Relaxed structures: amorphous Si72B28 oxynitride with 36% N

A learned potential made each cell by melting and quenching, and DFT then relaxed it at 0 K.

A cell of the glass, with its volume free (B11N23O40Si29), relaxed in r2SCAN+rVV10:
103
Lattice="10.8708 0 0 0 10.8708 0 0 0 10.8708" pbc="T T T"
Si 0.003 1.513 0.039
O 7.464 1.382 0.142
N 2.288 5.035 0.119
O 0.875 2.836 0.166
N 9.979 7.507 0.514
Si 2.674 6.66 0.578
Si 3.843 4.515 0.742
Si 9.423 9.158 0.706
O 4.179 6.122 1.056
O 10.236 1.154 1.47
O 6.602 3.182 1.469
Si 6.923 8.159 1.521
O 8.073 9.282 1.623
N 10.77 9.461 1.705
O 3.692 3.473 1.97
N 1.804 7.316 2.005
Si 0.113 7.78 1.963
O 5.499 8.722 1.998
O 7.401 6.874 2.399
Si 10.833 0.06 2.506
O 6.262 0.862 2.783
Si 7.039 2.343 2.798
O 1.47 0.395 2.944
O 8.618 2.555 3.106
O 8.834 4.874 3.154
Si 3.152 2.962 3.387
Si 8.591 6.457 3.415
N 10.115 7.293 3.394
O 1.538 3.157 3.477
Si 2.594 7.799 3.525
Si 4.841 8.559 3.456
O 4.083 7.094 3.605
N 3.345 9.405 3.589
B 9.222 3.667 3.654
O 9.855 0.04 3.758
N 3.687 1.385 3.865
Si 2.623 0.025 4.02
Si 5.375 1.263 4.156
N 6.242 2.718 4.294
O 3.79 3.974 4.481
O 6.022 8.753 4.52
N 10.101 3.459 4.813
Si 0.926 3.706 4.901
N 1.711 7.702 4.998
N 8.333 6.918 5.062
Si 9.944 7.593 5.138
N 1.801 5.189 5.241
B 3.244 4.923 5.263
O 8.038 10.31 5.344
Si 9.609 10.596 5.313
O 5.537 0.236 5.4
B 6.966 3.359 5.365
B 1.202 6.438 5.589
Si 6.549 9.844 5.582
N 1.806 10.65 5.586
B 9.437 2.422 5.666
N 6.62 4.672 5.815
N 10.412 9.141 5.802
O 8.096 2.66 5.881
N 10.13 1.158 6.13
N 1.504 2.714 6.146
Si 1.296 9.039 6.067
O 4.079 5.528 6.157
B 5.452 5.53 6.195
Si 7.574 6.027 6.322
N 10.803 6.551 6.264
Si 0.989 1.095 6.443
N 6.065 6.664 6.849
O 6.458 9.258 7.068
O 8.764 5.764 7.384
B 10.036 6.295 7.475
O 1.866 8.581 7.554
Si 1.964 2.915 7.772
B 5.368 9.449 7.88
O 3.552 3.255 8.014
N 1.587 1.232 8.062
B 5.472 7.113 8.078
N 4.571 8.287 8.219
O 5.185 10.742 8.322
O 7.53 0.365 8.607
B 6.203 0.739 8.653
O 1.126 3.984 8.678
O 10.393 6.717 8.735
Si 2.959 8.526 8.809
N 5.864 2.017 9.192
O 5.884 6.409 9.192
Si 4.311 2.687 9.333
O 2.94 9.998 9.412
Si 2.211 0.533 9.478
O 9.709 1.654 9.775
Si 8.437 0.651 9.919
O 3.266 1.643 10.026
O 8.096 6.01 10.024
B 6.918 6.708 10.03
O 2.589 7.551 10.076
Si 9.689 6.334 10.186
Si 0.972 4.253 10.298
O 9.099 10.077 10.294
O 1.02 0.318 10.543
N 4.91 3.719 10.553
O 10.44 4.98 10.622
Si 6.302 2.6 10.817
O 6.775 7.797 10.832

A cell of the glass, with its volume free (B11N21O39Si27), relaxed in r2SCAN+rVV10:
98
Lattice="10.8183 0 0 0 10.8183 0 0 0 10.8183" pbc="T T T"
O 0.022 3.506 0.001
O 2.928 3.558 0.065
O 7.846 0.567 0.254
O 3.648 1.127 0.45
Si 5.582 8.911 0.465
Si 3.21 10.406 0.464
O 7.462 3.631 0.747
Si 3.057 2.45 1.273
O 8.956 7.383 1.315
O 4.406 9.635 1.266
O 1.812 10.286 1.281
Si 0.096 2.936 1.509
O 6.772 8.709 1.475
N 1.43 1.885 1.666
Si 8.481 0.714 1.756
N 9.432 2.162 1.863
B 1.196 0.498 1.991
O 8.918 10.009 2.083
Si 7.899 3 2.153
Si 8.232 8.526 2.162
O 0.318 4.282 2.423
N 3.953 3.004 2.524
N 7.224 1.474 2.706
O 0.305 0.182 3.003
B 4.428 4.028 3.214
O 7.721 4.093 3.335
N 0.555 6.9 3.613
Si 0.488 5.167 3.744
N 8.304 7.953 3.754
N 4.968 5.018 3.913
O 3.278 7.151 4.062
O 1.833 9.362 4.131
Si 9.796 7.197 4.301
Si 7.418 1.313 4.399
Si 1.854 7.759 4.408
Si 0.477 10.213 4.411
N 9.747 5.256 4.527
O 7.996 10.639 4.625
O 1.69 4.664 4.732
Si 8.503 4.041 4.768
Si 4.388 6.223 4.847
N 8.675 2.322 5.035
Si 8.402 9.153 5.025
N 10.169 8.99 5.055
O 6.072 1.581 5.265
O 0.204 3.079 5.414
O 5.426 7.346 5.516
O 5.215 9.966 5.552
N 0.341 0.482 5.68
B 1.396 3.692 5.668
Si 10.102 1.842 5.872
O 9.595 7.023 6.016
O 1.478 7.698 6.001
B 9.631 5.532 6.11
Si 5.102 0.643 6.159
O 3.599 1.2 6.203
O 3.659 5.689 6.222
N 8.278 4.779 6.316
Si 5.82 8.66 6.334
O 7.468 8.786 6.306
O 2.2 3.308 6.689
Si 0.054 8.14 6.666
O 10.682 5.13 6.942
Si 0.313 0.289 7.425
Si 2.833 2.004 7.401
O 9.96 1.491 7.491
B 7.933 4.308 7.568
Si 3.833 6.074 7.737
N 5.6 0.636 7.843
N 10.721 9.495 7.846
O 1.708 0.96 8.02
N 5.338 8.979 7.988
B 0.175 5.791 8.108
O 5.431 6.246 8.131
N 0.045 7.202 8.163
O 3.134 7.491 8.189
B 5.729 10.229 8.529
N 4.057 2.526 8.56
B 5.236 1.739 8.737
O 3.175 5.03 8.75
N 7.729 3.927 8.776
B 10.388 8.379 8.802
O 0.605 4.949 9.095
Si 4.08 8.435 9.059
Si 3.891 3.913 9.654
Si 5.871 6.235 9.717
O 3.263 9.665 9.796
N 6.155 1.916 9.87
O 9.512 8.325 9.855
O 7.42 6.63 10.029
O 6.072 10.253 9.989
Si 6.776 3.535 10.098
N 5.42 4.608 10.156
B 10.673 4.68 10.178
N 5 7.642 10.332
B 6.731 0.735 10.366
O 9.74 5.599 10.582
Si 8.921 6.961 10.576

A cell of the glass, with its volume free (B11N23O40Si29), relaxed in r2SCAN+rVV10:
103
Lattice="10.9082 0 0 0 10.9082 0 0 0 10.9082" pbc="T T T"
Si 6.512 1.305 0.226
N 8.07 0.579 0.34
N 6.81 4.531 0.382
Si 6.165 6.116 0.535
O 9.435 4.45 0.883
Si 2.849 10.882 0.949
O 10.176 7.747 1.02
Si 10.805 3.576 1.129
Si 10.875 0.487 1.389
Si 8.057 4.996 1.504
O 4.868 6.328 1.495
O 7.475 6.557 1.467
B 8.256 10.69 1.569
O 5.972 1.646 1.715
O 4.236 10.701 1.821
N 10.395 2.101 1.933
N 9.632 10.297 1.878
N 1.495 0.021 2.015
O 0.802 4.555 2.053
Si 10.002 8.658 2.331
N 7.093 10.321 2.428
Si 5.586 0.313 2.592
O 8.048 4.64 3.095
Si 5.061 6.696 3.092
O 5.9 8.064 3.142
O 8.652 8.249 3.158
O 0.424 8.483 3.197
Si 7.228 8.934 3.45
Si 10.199 2.135 3.63
Si 0.446 4.861 3.575
O 10.337 6.115 3.717
Si 1.695 0.253 3.774
O 3.041 1.247 3.763
O 3.683 6.863 3.884
O 5.795 5.542 3.965
O 0.363 1.122 4.219
O 10.451 3.638 4.17
N 5.341 0.52 4.315
O 8.742 1.848 4.308
N 1.847 4.886 4.477
Si 7.269 5.131 4.457
B 3.986 1.019 4.706
Si 0.902 8.637 4.787
N 1.851 9.962 4.866
Si 2.736 6.238 5.033
Si 9.763 6.593 5.174
N 7.067 9.262 5.166
O 7.149 3.741 5.329
N 8.011 6.515 5.306
O 1.766 7.415 5.464
O 10.319 8.082 5.46
Si 6.307 10.741 5.601
Si 8.182 2.528 5.681
B 1.943 4.402 5.83
O 3.645 1.284 6.008
O 10.338 5.413 6.154
Si 7.373 7.885 6.227
N 7.489 1.041 6.42
N 0.945 3.523 6.433
B 10.474 4.058 6.357
N 2.987 5.213 6.449
N 9.306 3.206 6.795
O 5.358 10.476 6.885
O 6.107 7.397 7.148
O 8.439 8.474 7.331
Si 4.168 0.592 7.361
B 1.205 2.591 7.407
O 0.155 9.645 7.392
B 8.146 0.547 7.492
B 3.094 5.394 7.87
Si 9.591 9.308 8.082
O 4.808 1.848 8.177
O 3.182 10.704 8.317
N 1.369 1.82 8.408
O 4.156 6.054 8.424
B 0.712 8.896 8.445
Si 9.061 3.645 8.454
Si 5.241 7.225 8.525
N 8.82 10.856 8.499
O 1.979 8.464 8.594
O 10.369 4.557 8.68
O 2.163 4.848 8.723
O 7.627 4.295 8.897
O 4.544 8.594 8.958
Si 3.17 9.37 9.217
B 5.472 1.647 9.323
N 10.518 8.6 9.334
O 9.114 2.354 9.428
Si 0.807 4.764 9.591
B 7.631 6.819 9.694
N 8.874 6.655 9.803
N 6.259 6.845 9.868
Si 9.269 0.862 10.001
N 6.363 2.54 9.98
B 6.934 3.829 10.023
O 5.459 0.474 10.12
Si 1.259 1.79 10.063
O 0.595 6.188 10.331
Si 10.288 7.28 10.394
N 10.872 0.678 10.571
N 0.809 3.381 10.622
O 2.872 9.645 10.779
O 2.606 1.296 10.881

A cell of the glass, with its volume free (B11N23O40Si29), relaxed in r2SCAN+rVV10:
103
Lattice="10.8053 0 0 0 10.8053 0 0 0 10.8053" pbc="T T T"
O 0.932 2.905 0.11
O 8.308 6.202 0.3
Si 2.765 0.035 0.39
N 0.229 7.749 0.403
N 2.219 5.449 0.671
Si 10.165 6.153 0.685
O 5.231 9.404 1.156
O 2.013 9.703 1.25
O 3.377 1.23 1.287
Si 4.431 2.459 1.255
Si 7.223 2.668 1.31
O 5.939 6.697 1.337
O 7.029 4.274 1.536
Si 7.28 5.834 1.707
O 5.857 1.969 1.85
Si 1.139 8.445 1.779
O 3.88 3.742 2.022
B 2.144 5.942 2.008
Si 5.829 8.201 2.017
N 10.291 5.301 2.093
O 2.129 7.274 2.316
O 8.388 2.275 2.383
O 7.421 8.399 2.425
B 2.941 3.831 2.993
N 2.029 4.921 3.022
O 0.345 8.994 3.118
Si 0.387 4.431 3.219
O 0.366 2.726 3.378
N 7.757 6.236 3.389
O 4.963 8.097 3.36
B 7.573 7.712 3.63
B 8.064 2.432 3.652
N 2.884 2.831 4.042
O 1.668 0.322 4.078
O 8.032 3.751 4.25
Si 1.473 1.947 4.358
B 7.994 5.267 4.41
Si 0.504 10.019 4.384
O 10.028 0.219 4.457
O 7.782 1.42 4.505
N 5.034 4.521 4.691
O 0.108 4.701 4.816
N 7.158 8.421 4.821
Si 5.384 8.211 4.943
Si 3.777 3.623 5.281
B 5.063 5.711 5.284
Si 8.958 0.827 5.489
O 4.542 9.493 5.488
O 0.545 9.237 5.843
N 8.21 5.303 5.851
O 1.099 6.757 5.895
N 5.12 6.883 5.87
Si 8.146 3.558 5.991
Si 1.112 5.146 6.028
N 1.277 1.949 6.143
Si 8.019 8.808 6.223
N 4.164 2.301 6.288
N 9.358 2.366 6.283
N 2.68 4.54 6.345
N 9.241 7.596 6.363
O 8.541 10.363 6.393
B 4.586 10.46 6.412
O 6.768 2.963 6.476
O 5.791 0.323 6.595
Si 0.136 7.836 6.617
B 8.628 6.31 6.8
Si 2.781 1.583 7.017
Si 5.654 1.9 6.967
Si 0.04 2.736 7.092
N 3.379 10.794 7.267
N 0.154 4.482 7.358
O 7.008 8.63 7.461
Si 3.064 4.161 7.99
N 8.694 5.911 8.236
O 4.405 8.538 8.169
O 2.605 2.578 8.329
O 4.663 4.353 8.262
N 0.297 7.251 8.3
Si 10.394 5.653 8.517
O 5.804 2.037 8.57
O 10.759 2.013 8.556
Si 5.955 8.318 8.604
Si 3.314 9.7 8.59
O 1.741 9.28 8.856
N 2.313 4.972 9.245
O 6.316 6.864 9.231
Si 5.558 3.465 9.29
Si 7.533 5.844 9.463
O 6.864 4.39 9.606
Si 1.157 7.939 9.612
O 6.211 9.364 9.826
Si 0.482 1.638 10.021
O 2.67 7.334 9.972
N 10.565 5.181 10.132
N 3.93 10.232 10.119
O 1.669 0.617 10.155
B 2.632 6.003 10.22
Si 1.267 4.416 10.507
N 7.684 2.065 10.644
O 4.725 3.087 10.602
B 5.154 9.699 10.623
O 9.972 0.878 10.69
B 8.797 1.426 10.656

A cell of the glass, with its volume free (B11N21O39Si27), relaxed in r2SCAN+rVV10:
98
Lattice="10.8932 0 0 0 10.8932 0 0 0 10.8932" pbc="T T T"
O 0.134 6.358 0
O 3.226 10.195 0.131
N 4.425 2.431 0.226
N 8.442 5.901 0.247
O 1.664 3.226 0.343
Si 3.218 3.692 0.509
O 0.756 9.324 0.665
Si 5.33 1.041 0.81
Si 7.143 5.086 0.989
Si 9.892 6.225 1.145
Si 2.212 9.587 1.245
O 5.822 5.876 1.529
O 6.599 1.806 1.556
O 3.308 4.682 1.803
O 2.82 8.175 1.843
O 4.786 0.168 2.059
O 9.974 7.491 2.119
N 7.793 4.106 2.238
O 10.085 4.975 2.191
O 2.242 10.71 2.444
Si 4.656 5.257 2.521
O 8.354 9.571 2.492
Si 6.649 2.935 2.754
B 9.004 4.513 2.912
O 5.3 3.838 3.05
Si 3.684 10.818 3.201
B 9.84 8.129 3.29
Si 3.22 7.924 3.4
Si 9.4 10.457 3.502
N 4.284 6.553 3.615
N 10.683 9.353 3.599
O 9.447 1.189 3.739
Si 7.666 8.944 3.92
O 3.898 9.355 3.893
O 6.209 8.352 4.027
O 3.87 1.221 4.168
N 6.965 2.251 4.28
O 9.038 4.554 4.283
O 1.887 7.788 4.327
N 8.86 7.764 4.363
O 6.749 5.912 4.718
Si 5.566 7.011 4.689
Si 8.094 1.102 4.788
N 8.105 10.322 4.766
Si 0.865 8.943 4.867
O 1.667 10.272 5.331
B 4.307 1.426 5.443
Si 8.033 5.157 5.41
B 6.404 2.92 5.47
N 5.049 2.625 5.864
O 4.883 7.436 6.127
Si 9.323 7.743 6.057
O 10.884 8.251 6.067
N 7.266 3.86 6.272
O 4.017 0.459 6.366
O 8.001 1.386 6.384
N 8.974 6.102 6.495
Si 2.575 10.644 6.626
O 4.9 5.205 6.65
B 4.38 6.441 6.946
Si 4.641 3.672 7.148
O 8.472 8.577 7.187
O 1.768 0.951 7.358
O 2.778 9.257 7.391
O 10.048 0.468 7.58
O 3.124 3.805 7.706
Si 8.516 0.902 7.811
B 9.141 5.84 7.899
Si 7.346 3.781 7.967
N 3.394 6.605 7.999
Si 0.528 0.839 8.374
N 5.767 3.31 8.44
O 8.524 2.502 8.53
O 10.228 6.349 8.572
Si 2.971 8.19 8.591
N 8.18 5.075 8.677
Si 2.889 5.099 8.75
Si 8.416 9.089 8.775
N 7.713 10.778 8.799
N 0.12 2.315 9.101
B 9.709 2.868 9.246
N 1.272 5.041 9.238
O 1.547 8.054 9.383
O 0.943 10.597 9.399
B 0.279 6.087 9.537
O 4.225 8.789 9.453
O 6.948 8.797 9.553
B 6.669 10.161 9.623
N 9.74 8.832 9.651
Si 5.219 3.574 10.037
B 8.778 4.994 10.043
Si 0.384 9.161 9.966
Si 0.645 3.665 10.053
N 3.86 4.623 10.084
N 9.793 3.951 10.171
B 4.341 9.863 10.302
N 5.548 10.706 10.42
O 6.604 4.079 10.717

A cell of the glass, with its volume free (B11N23O40Si29), relaxed in r2SCAN+rVV10:
103
Lattice="10.7128 0 0 0 10.7128 0 0 0 10.7128" pbc="T T T"
O 7.555 2.087 0.033
N 0.62 8.08 0.047
O 2.592 6.247 0.233
Si 4.337 9.381 0.185
O 2.748 3.736 0.268
N 5.141 5.242 0.289
B 4.331 1.433 0.419
B 7.099 8.368 0.46
N 10.109 1.813 0.815
Si 9.017 4.997 0.932
N 7.388 5.529 0.867
O 4.855 0.137 1.07
Si 9.948 0.131 1.104
O 3.012 8.938 1.091
B 2.45 2.904 1.27
O 10.309 5.963 1.333
N 3.295 1.738 1.393
Si 1.37 8.805 1.396
O 0.651 10.254 1.682
O 7.155 8.509 1.823
Si 5.948 5.476 1.863
O 9.263 3.87 2.117
Si 10.422 2.735 2.227
O 8.681 10.626 2.157
N 1.391 3.188 2.265
O 5.804 3.941 2.436
O 4.768 6.627 2.377
Si 4.161 0.844 2.564
O 0.9 7.893 2.662
Si 0.178 6.441 2.816
Si 7.707 9.57 2.922
B 5.451 7.073 3.444
O 3.778 10.234 3.366
N 6.683 6.203 3.521
O 4.974 1.82 3.603
O 10.209 1.947 3.632
Si 2.008 4.064 3.569
O 9.523 6.216 3.681
O 6.367 10.178 3.709
Si 5.149 3.463 3.804
O 3.598 3.969 3.78
N 1.388 5.624 3.758
N 8.572 8.582 3.977
Si 8.187 6.941 4.196
O 5.067 8.027 4.323
Si 4.947 9.633 4.367
B 6.637 5.536 4.925
Si 9.416 1.676 5.017
O 8.919 0.149 5.099
O 8.074 2.552 5.062
O 1.366 3.606 5.053
N 6.106 4.204 5.109
Si 9.205 9.291 5.399
Si 1.326 5.58 5.499
N 7.455 6.459 5.69
O 0.1 9.13 5.714
O 2.257 1.202 5.772
O 4.349 10.089 5.789
Si 1.309 2.454 6.234
Si 7.1 3.217 6.167
O 2.753 5.396 6.292
N 0.097 6.225 6.27
N 10.392 2.096 6.387
O 8.34 8.561 6.536
Si 3.206 0.173 6.654
B 7.346 7.53 6.738
O 6.203 2.029 6.853
O 4.365 3.428 7.011
B 4.887 2.182 7.204
O 8.037 3.904 7.284
Si 0.442 9.433 7.297
O 1.848 3.241 7.547
Si 3.101 4.315 7.47
N 2.157 9.831 7.538
O 4.106 1.134 7.593
B 9.977 1.397 7.596
N 6.418 7.657 7.749
N 10.094 10.701 7.68
Si 10.494 6.571 7.836
O 9.011 6.092 8.279
N 10.462 8.235 8.322
Si 8.281 4.739 8.661
B 2.823 9.196 8.678
O 7.417 10.182 8.708
N 9.146 1.779 8.754
O 3.488 5.002 8.843
Si 8.901 0.062 8.921
O 2.63 7.884 8.939
O 0.821 5.94 8.97
Si 6.869 8.597 9.002
O 6.759 4.893 9.186
O 3.659 9.93 9.51
Si 1.633 7.003 9.885
Si 9.848 8.49 9.96
N 9.19 4.179 10.093
N 5.049 2.065 10.154
N 8.139 8.057 10.196
Si 9.14 2.507 10.266
N 9.658 10.164 10.312
B 6.331 2.082 10.376
Si 3.577 5.042 10.455
B 6.445 5.238 10.454
N 5.826 8.653 10.478
